Relaxed point defects in Sc2Se2S (C2/m)

Each is one defect in a periodic cell, named by the atoms that it adds and removes. Nearby atoms may have rearranged, and its site needn't be the most stable one. Unless it was free, the lattice is the bulk crystal's, which may come from another functional.

One interstitial Cd atom (CdS20Sc40Se40, charge +2), relaxed in r2SCAN:
101
Lattice="4.5927 -11.4581 6.208 4.5927 11.4581 6.208 -11.7181 -5.7291 6.1687" pbc="T T T"
Se 1.101 -1.894 1.561
Se 1.086 1.873 1.567
Cd 2.297 -4.058 3.107
Sc 2.292 0.04 3.105
Se -6.29 -3.852 4.614
Se -3.026 -1.892 4.637
Se 0.243 3.84 4.635
Se 0.168 -3.844 4.689
S -2.978 -5.729 4.776
S 0.313 -0.018 4.765
Sc 1.324 -9.602 6.2
Sc -1.927 -7.602 6.213
Sc 4.601 -7.633 6.229
Sc -5.216 -5.736 6.192
Sc -8.445 -3.87 6.171
Sc -5.206 -1.862 6.18
Sc -1.942 -0.001 6.2
Sc 1.315 1.86 6.19
Sc -1.936 3.858 6.194
Sc 1.32 5.724 6.198
Sc 1.282 -5.758 6.305
Sc -2.017 -3.851 6.252
Sc 4.632 -3.867 6.269
Sc 1.331 -1.834 6.264
S 2.369 -11.463 7.633
S 5.622 -5.756 7.641
S -7.447 -5.744 7.611
S -4.169 -0.005 7.622
S 2.377 0.01 7.643
S -0.898 5.726 7.627
S 5.624 5.743 7.649
Se -7.296 -9.574 7.685
S -0.927 -5.719 7.654
Se -7.37 -1.893 7.745
Se -0.835 -9.582 7.761
Se -4.105 -7.625 7.75
Se 2.432 -7.63 7.781
Se -4.144 -3.86 7.782
Se 2.428 -3.853 7.777
Se -0.845 -1.886 7.776
Se 5.688 -1.879 7.784
Se -0.832 1.875 7.758
Se 5.689 1.888 7.781
Se -4.102 3.844 7.75
Se 2.426 3.828 7.76
Se 2.431 7.599 7.761
Sc -6.05 -11.505 9.274
Sc 0.369 -11.463 9.295
Sc -2.914 -5.743 9.318
Sc 3.632 -5.738 9.325
Sc -6.159 -0.006 9.255
Sc 0.383 0 9.291
Sc -2.891 5.738 9.258
Sc 3.524 5.677 9.304
Se -4.954 -13.353 10.821
Se -4.958 -9.584 10.822
Se 1.572 -9.585 10.83
Se -8.219 -7.618 10.813
Se -1.693 -7.616 10.823
Se -8.208 -3.855 10.804
Se -1.694 -3.851 10.821
Se 4.841 -3.854 10.836
Se -4.958 -1.898 10.806
Se 1.585 -1.882 10.823
Se -4.956 1.878 10.801
Se 1.613 1.885 10.809
Se -1.683 3.846 10.81
S -1.625 -11.463 10.943
S -8.152 -11.445 10.935
S -8.145 -0.029 10.937
S -1.601 0.007 10.937
Se 4.835 3.873 10.855
S -4.903 5.74 10.928
S -4.896 -5.737 10.958
S 1.64 -5.736 10.955
S 4.911 -0.003 10.957
Sc -3.81 -0.031 12.281
Sc -7.16 1.86 12.312
Sc -0.52 1.877 12.337
Sc -3.865 3.9 12.309
Sc -3.842 -11.462 12.38
Sc -0.596 -9.597 12.387
Sc -3.846 -7.598 12.394
Sc -7.095 -5.714 12.393
Sc -0.59 -5.734 12.384
Sc -3.846 -3.871 12.392
Sc 2.666 -3.869 12.392
Sc -7.126 -1.906 12.355
Sc -0.579 -1.882 12.376
Sc 5.92 -1.867 12.41
Sc 2.699 -0.013 12.386
Sc 9.163 0.016 12.398
S -2.828 -5.73 13.829
S 0.455 0.002 13.808
Se 0.494 -3.846 13.949
Se -2.761 -1.859 13.936
Se -2.771 -9.582 13.951
Se 3.76 -1.891 13.967
Sc -4.817 -5.725 15.475
Se -3.62 -7.605 17.011
Se -3.626 -3.838 17.01
